Relaxed structures: GeO

In GeO, a fraction x of the Ge atoms was replaced by Sn. Every composition used one cell of 8 atoms with 4 of these sites, and the atoms and the lattice relaxed.

GeO (Pca21), relaxed in r2SCAN+rVV10 (VASP):
{"group": "Pca2_1", "cell": {"a": 5.05, "b": 5.238, "c": 4.742}, "sites": [["Ge", "4a", 0.0365, 0.2221, 0.9953], ["O", "4a", 0.1229, 0.0964, 0.3651]]}

GeO (Pca21), relaxed in rev-vdW-DF2 (VASP):
{"group": "Pca2_1", "cell": {"a": 5.127, "b": 5.326, "c": 4.802}, "sites": [["Ge", "4a", 0.0365, 0.2196, 0.9941], ["O", "4a", 0.1212, 0.0988, 0.3663]]}

SnGe3O4 (P1), relaxed in r2SCAN+rVV10 (VASP):
8
Lattice="5.1077 -0.1448 0.0397 -0.1465 5.3211 -0.0183 0.0379 -0.0158 4.8084" pbc="T T T"
O 3.075 4.728 1.715
O 0.671 0.492 1.87
Ge 2.427 1.046 2.417
Ge 4.765 3.999 2.375
O 4.32 4.569 4.13
O 2.043 0.418 4.178
Sn 0.156 1.31 4.784
Ge 2.594 4.057 4.781

SnGe3O4 (P1), relaxed in rev-vdW-DF2 (VASP):
8
Lattice="5.1816 -0.1697 0.0401 -0.1725 5.3927 -0.017 0.0385 -0.0148 4.8648" pbc="T T T"
O 3.084 4.77 1.742
O 0.672 0.513 1.904
Ge 2.463 1.049 2.438
Ge 4.802 4.038 2.397
O 2.092 0.435 4.233
O 4.367 4.589 4.189
Sn 0.164 1.307 4.829
Ge 2.603 4.11 4.834

SnGeO2 (Pc), relaxed in r2SCAN+rVV10 (VASP):
{"group": "Pc", "cell": {"a": 4.893, "b": 5.46, "c": 5.157, "beta": 91.49}, "sites": [["Ge", "2a", 0.5054, 0.2092, 0.4653], ["O", "2a", 0.1445, 0.1077, 0.3857], ["O", "2a", 0.624, 0.0914, 0.1331], ["Sn", "2a", 0.0053, 0.2427, 0.0159]]}

SnGeO2 (Pc), relaxed in rev-vdW-DF2 (VASP):
{"group": "Pc", "cell": {"a": 4.948, "b": 5.518, "c": 5.224, "beta": 91.51}, "sites": [["Ge", "2a", 0.5071, 0.2101, 0.4646], ["O", "2a", 0.1431, 0.1129, 0.389], ["O", "2a", 0.6223, 0.0932, 0.131], ["Sn", "2a", 0.0067, 0.2396, 0.0154]]}

Sn3GeO4 (P1), relaxed in r2SCAN+rVV10 (VASP):
8
Lattice="5.2582 -0.0789 -0.0326 -0.0781 5.5256 -0.0156 -0.0298 -0.015 4.9747" pbc="T T T"
O 3.175 4.89 1.684
O 0.618 0.575 1.881
Sn 5.043 4.109 2.39
Sn 2.545 1.23 2.457
O 4.407 4.866 4.266
O 1.984 0.445 4.354
Sn 0.096 1.277 4.939
Ge 2.69 4.313 4.906

Sn3GeO4 (P1), relaxed in rev-vdW-DF2 (VASP):
8
Lattice="5.3204 -0.0999 -0.0314 -0.1002 5.5903 -0.0203 -0.0287 -0.0191 5.0167" pbc="T T T"
O 3.167 4.909 1.708
O 0.606 0.608 1.911
Sn 5.078 4.149 2.393
Sn 2.58 1.225 2.464
O 4.456 4.877 4.316
O 2.034 0.461 4.403
Ge 2.698 4.35 4.934
Sn 0.106 1.28 4.964

SnO (Pca21), relaxed in r2SCAN+rVV10 (VASP):
{"group": "Pca2_1", "cell": {"a": 5.338, "b": 5.611, "c": 5.063}, "sites": [["O", "4a", 0.1256, 0.1026, 0.3677], ["Sn", "4a", 0.0198, 0.2311, 0.9927]]}
